Relaxed crystal structures

Ti2Pd2Au (Cmcm), relaxed in r2SCAN:
{"group": "Cmcm", "cell": {"a": 14.371, "b": 4.744, "c": 4.662}, "sites": [["Ti", "8g", 0.1121, 0.2273, 0.25], ["Pd", "8g", 0.196, 0.7172, 0.25], ["Au", "4c", 0, 0.7037, 0.25]]}

Ti2Pd3 (Cmcm), relaxed in r2SCAN:
{"group": "Cmcm", "cell": {"a": 14.291, "b": 4.69, "c": 4.599}, "sites": [["Ti", "8g", 0.1079, 0.2303, 0.25], ["Pd", "4c", 0, 0.7039, 0.25], ["Pd", "8g", 0.1946, 0.719, 0.25]]}

Ti2Pd2Cu (Cmcm), relaxed in r2SCAN:
{"group": "Cmcm", "cell": {"a": 14.203, "b": 4.593, "c": 4.579}, "sites": [["Ti", "8g", 0.1041, 0.2414, 0.25], ["Cu", "4c", 0, 0.7256, 0.25], ["Pd", "8g", 0.1907, 0.7384, 0.25]]}

Ti2Pd2Cu (Cmcm), no spin, relaxed in r2SCAN:
{"group": "Cmcm", "cell": {"a": 14.217, "b": 4.593, "c": 4.577}, "sites": [["Ti", "8g", 0.1042, 0.2409, 0.25], ["Cu", "4c", 0, 0.7228, 0.25], ["Pd", "8g", 0.1906, 0.7377, 0.25]]}

TiPt (P4/nmm), no spin, relaxed in r2SCAN:
{"group": "P4/nmm", "origin": 2, "cell": {"a": 3.361, "c": 5.72}, "sites": [["Ti", "2c", 0.25, 0.25, 0.1599], ["Pt", "2c", 0.25, 0.25, 0.6556]]}

TiPd (P4/nmm), no spin, relaxed in r2SCAN:
{"group": "P4/nmm", "origin": 2, "cell": {"a": 3.222, "c": 6.051}, "sites": [["Ti", "2c", 0.25, 0.25, 0.1466], ["Pd", "2c", 0.25, 0.25, 0.6427]]}
